Relaxed structures from a DFT study of these cases:
- the reaction Mg* + Hacac(g) → Mg(acac)* + H* (on O) at a top Mg atom (originally bonded to 5 O) on bare MgO(100)
- a top Mg atom (originally bonded to 5 O) carrying 1 acac (the surface has 1 H on its O atoms) on bare MgO(100)

They can include metastable forms and reference structures, such as a clean host or a free molecule. Learned potentials proposed many of the starting structures, and made any amorphous part.

A slab (C5H8Mg48O50), relaxed in r2SCAN+rVV10 with the first 32 atoms held:
111
Lattice="11.8655 0 0 0 11.8655 0 0 0 25" pbc="T T F"
O 1.464 1.476 6
O 4.431 1.476 6
O 7.397 1.476 6
O 10.364 1.476 6
Mg 2.948 2.96 6.04
Mg 5.915 2.96 6.04
Mg 8.881 2.96 6.04
Mg 11.847 2.96 6.04
O 1.464 4.442 6
O 4.431 4.442 6
O 7.397 4.442 6
O 10.364 4.442 6
Mg 2.948 5.926 6.04
Mg 5.915 5.926 6.04
Mg 8.881 5.926 6.04
Mg 11.847 5.926 6.04
O 1.464 7.408 6
O 4.431 7.408 6
O 7.397 7.408 6
O 10.364 7.408 6
Mg 2.948 8.892 6.04
Mg 5.915 8.892 6.04
Mg 8.881 8.892 6.04
Mg 11.847 8.892 6.04
O 1.464 10.375 6
O 4.431 10.375 6
O 7.397 10.375 6
O 10.364 10.375 6
Mg 2.948 11.859 6.04
Mg 5.915 11.859 6.04
Mg 8.881 11.859 6.04
Mg 11.847 11.859 6.04
O 2.959 0.012 8.141
Mg 1.463 1.476 8.126
Mg 4.453 1.475 8.084
Mg 10.359 1.476 8.113
O 2.959 2.94 8.14
O 8.885 2.963 8.114
O 11.852 2.96 8.118
Mg 4.439 4.44 8.132
Mg 7.398 4.441 8.124
Mg 10.361 4.444 8.117
Mg 1.458 4.45 8.112
O 2.941 5.926 8.111
O 5.916 5.927 8.115
O 8.885 5.929 8.113
O 11.845 5.926 8.116
Mg 1.462 7.409 8.115
Mg 4.431 7.409 8.112
Mg 7.399 7.409 8.117
Mg 10.363 7.409 8.113
O 2.941 8.892 8.112
O 5.916 8.89 8.115
O 8.885 8.888 8.113
O 11.845 8.891 8.116
Mg 1.458 10.367 8.113
Mg 4.439 10.378 8.133
Mg 7.397 10.377 8.125
Mg 10.36 10.373 8.117
O 8.885 11.854 8.114
O 11.852 11.858 8.118
O 5.898 0.003 8.154
Mg 7.384 1.475 8.15
O 5.898 2.949 8.155
O 1.464 1.476 10.246
O 7.417 1.476 10.208
O 10.371 1.476 10.231
Mg 2.887 3.03 10.203
Mg 8.889 2.953 10.194
Mg 11.832 2.959 10.198
O 10.367 4.442 10.237
O 1.447 4.454 10.235
O 4.406 4.458 10.202
O 7.43 4.478 10.224
Mg 2.95 5.938 10.191
Mg 5.911 5.937 10.198
Mg 8.885 5.931 10.192
Mg 11.842 5.929 10.197
O 1.463 7.409 10.235
O 4.43 7.408 10.232
O 7.396 7.409 10.237
O 10.365 7.409 10.237
Mg 2.95 8.879 10.191
Mg 5.911 8.882 10.198
Mg 8.884 8.887 10.192
Mg 11.842 8.889 10.197
O 7.43 10.34 10.223
O 1.447 10.363 10.236
O 4.406 10.358 10.202
O 10.367 10.375 10.237
Mg 2.889 11.786 10.205
Mg 8.887 11.863 10.195
Mg 11.832 11.858 10.198
Mg 5.992 3.055 10.348
O 4.337 1.473 10.41
Mg 5.99 11.764 10.359
H 4.631 1.492 11.348
O 5.712 2.856 12.348
O 5.732 0.052 12.363
H 7.626 4.507 13.121
H 7.522 10.216 13.188
C 6.529 0.222 13.328
C 6.522 2.707 13.308
C 6.932 1.471 13.828
C 7.082 3.973 13.906
C 7.076 10.837 13.97
H 6.257 4.619 14.212
H 6.246 10.265 14.392
H 7.615 1.48 14.667
H 7.809 11.036 14.749
H 7.743 3.796 14.753

A slab (C5H8Mg48O50), relaxed in r2SCAN+rVV10 with the first 32 atoms held:
111
Lattice="11.8655 0 0 0 11.8655 0 0 0 25" pbc="T T F"
O 1.464 1.476 6
O 4.431 1.476 6
O 7.397 1.476 6
O 10.364 1.476 6
Mg 2.948 2.96 6.04
Mg 5.915 2.96 6.04
Mg 8.881 2.96 6.04
Mg 11.847 2.96 6.04
O 1.464 4.442 6
O 4.431 4.442 6
O 7.397 4.442 6
O 10.364 4.442 6
Mg 2.948 5.926 6.04
Mg 5.915 5.926 6.04
Mg 8.881 5.926 6.04
Mg 11.847 5.926 6.04
O 1.464 7.408 6
O 4.431 7.408 6
O 7.397 7.408 6
O 10.364 7.408 6
Mg 2.948 8.892 6.04
Mg 5.915 8.892 6.04
Mg 8.881 8.892 6.04
Mg 11.847 8.892 6.04
O 1.464 10.375 6
O 4.431 10.375 6
O 7.397 10.375 6
O 10.364 10.375 6
Mg 2.948 11.859 6.04
Mg 5.915 11.859 6.04
Mg 8.881 11.859 6.04
Mg 11.847 11.859 6.04
O 5.934 0.006 8.14
O 8.863 0.01 8.148
Mg 1.469 1.478 8.113
Mg 4.435 1.492 8.138
Mg 7.386 1.492 8.062
Mg 10.369 1.477 8.123
O 8.876 2.931 8.132
O 2.943 2.954 8.113
O 11.843 2.956 8.118
Mg 1.47 4.446 8.117
Mg 4.441 4.457 8.134
Mg 7.378 4.454 8.142
Mg 10.37 4.454 8.11
O 2.938 5.931 8.11
O 5.913 5.927 8.121
O 8.891 5.927 8.111
O 11.848 5.927 8.114
Mg 1.468 7.407 8.114
Mg 4.442 7.392 8.135
Mg 7.383 7.391 8.131
Mg 10.363 7.406 8.118
O 2.944 8.895 8.114
O 5.914 8.902 8.121
O 8.883 8.901 8.12
O 11.847 8.893 8.117
Mg 1.466 10.371 8.117
Mg 4.421 10.362 8.111
Mg 7.397 10.365 8.126
Mg 10.371 10.364 8.114
O 2.95 11.855 8.116
O 11.842 11.857 8.121
O 5.93 2.939 8.153
O 1.464 1.474 10.236
O 4.436 1.455 10.231
O 10.361 1.475 10.248
Mg 0 2.965 10.197
Mg 2.94 2.967 10.2
Mg 8.95 3.034 10.188
O 1.455 4.442 10.233
O 7.448 4.42 10.178
O 4.371 4.452 10.191
O 10.389 4.452 10.23
Mg 2.949 5.928 10.192
Mg 8.871 5.931 10.198
Mg 11.852 5.928 10.197
O 1.46 7.41 10.237
O 4.412 7.428 10.231
O 7.411 7.423 10.228
O 10.367 7.408 10.235
Mg 2.945 8.884 10.195
Mg 5.91 8.863 10.205
Mg 8.879 8.868 10.2
Mg 11.852 8.882 10.199
O 1.464 10.376 10.238
O 4.418 10.364 10.237
O 10.378 10.362 10.242
Mg 5.844 11.79 10.188
Mg 8.95 11.788 10.206
Mg 0 11.858 10.199
Mg 2.938 11.859 10.192
Mg 5.834 3.098 10.349
O 7.396 10.385 10.251
O 7.467 1.405 10.437
Mg 5.921 5.935 10.416
H 7.203 1.624 11.361
O 6.215 2.705 12.326
O 5.845 5.597 12.414
H 3.777 6.983 13.154
H 4.685 0.794 13.344
C 5.43 2.783 13.326
C 5.031 5.269 13.305
C 4.811 3.951 13.777
C 4.238 6.387 13.947
C 5.156 1.489 14.047
H 6.104 1.041 14.353
H 4.928 7.051 14.472
H 4.13 3.843 14.611
H 3.476 6.039 14.642
H 4.515 1.606 14.918
